Relaxed surfaces of ScHf4C5 (I4/m)

Miller indices refer to the conventional cell with roughly a = 7.3 Å, c = 4.6 Å. A slab's termination, or an adsorbate's site, needn't be the most stable one. Unless it was free, the lattice is the bulk crystal's, which may come from another functional.

A (310) slab (25 C, 20 Hf and 5 Sc atoms), relaxed in r2SCAN:
50
Lattice="4.6392 0 0 2.3196 11.6136 0 0 0 24.3549" pbc="T T F"
Sc 2.32 4.65 7.531
C 4.639 4.645 7.546
C 2.32 7.04 7.527
C 2.32 11.605 7.481
C 2.32 2.254 7.561
Hf 4.639 2.332 7.601
Hf 4.639 6.957 7.588
Hf 2.32 9.294 7.609
C 4.639 9.301 7.556
Hf 4.639 11.611 7.615
C 4.639 2.36 9.813
Hf 4.639 4.651 9.847
C 4.639 6.959 9.786
C 2.32 9.263 9.84
C 4.639 11.611 9.84
Sc 4.639 0.003 9.872
Hf 2.32 2.326 9.861
C 2.32 4.655 9.888
Hf 2.32 6.955 9.874
Hf 4.639 9.299 9.887
C 2.32 2.311 12.136
Hf 2.32 0.01 12.165
C 4.639 0.012 12.219
Hf 4.639 2.313 12.189
C 4.639 4.611 12.196
Hf 2.32 4.654 12.18
C 2.32 6.968 12.177
Sc 4.639 6.968 12.177
Hf 2.32 9.283 12.175
C 4.639 9.325 12.159
Sc 2.32 2.32 14.483
C 4.639 2.326 14.515
Hf 4.639 4.637 14.468
C 2.32 4.673 14.515
Hf 2.32 6.981 14.481
C 2.32 9.281 14.467
Hf 4.639 9.285 14.508
Hf 2.32 11.61 14.494
C 4.639 11.577 14.542
C 4.639 6.977 14.568
Hf 4.639 2.325 16.74
Hf 2.32 4.642 16.746
C 4.639 0.069 16.794
C 4.639 4.636 16.799
C 2.32 6.896 16.828
Hf 4.639 6.979 16.767
Sc 2.32 9.287 16.824
C 4.639 9.291 16.809
Hf 4.639 11.604 16.753
C 2.32 2.331 16.874

A (001) slab (25 C, 20 Hf and 5 Sc atoms), relaxed in r2SCAN:
50
Lattice="7.3451 0 0 0 7.3451 0 0 0 24.2784" pbc="T T F"
Sc 0 0 7.501
C 5.098 0.754 7.516
C 0.754 2.247 7.516
C 3.673 3.673 7.477
C 6.591 5.098 7.516
C 2.247 6.591 7.516
Hf 2.934 1.472 7.572
Hf 5.873 2.934 7.572
Hf 1.472 4.411 7.572
Hf 4.411 5.873 7.572
C 0 0 9.817
Hf 5.158 0.738 9.832
C 2.92 1.445 9.796
Hf 0.738 2.187 9.832
C 5.901 2.92 9.796
Sc 3.673 3.673 9.834
C 1.445 4.425 9.796
Hf 6.607 5.158 9.832
C 4.425 5.901 9.796
Hf 2.187 6.607 9.832
Sc 0 0 12.139
C 5.107 0.752 12.139
Hf 2.941 1.479 12.139
C 0.752 2.238 12.139
Hf 5.866 2.941 12.139
C 3.673 3.673 12.139
Hf 1.479 4.404 12.139
C 6.593 5.107 12.139
Hf 4.404 5.866 12.139
C 2.238 6.593 12.139
Hf 5.158 0.738 14.446
Hf 0.738 2.187 14.446
Sc 3.673 3.673 14.444
Hf 6.607 5.158 14.446
Hf 2.187 6.607 14.446
C 0 0 14.461
C 2.92 1.445 14.483
C 5.901 2.92 14.483
C 1.445 4.425 14.483
C 4.425 5.901 14.483
Hf 2.934 1.472 16.706
Hf 5.873 2.934 16.706
Hf 1.472 4.411 16.706
Hf 4.411 5.873 16.706
Sc 0 0 16.778
C 5.098 0.754 16.762
C 0.754 2.247 16.762
C 3.673 3.673 16.801
C 6.591 5.098 16.762
C 2.247 6.591 16.762
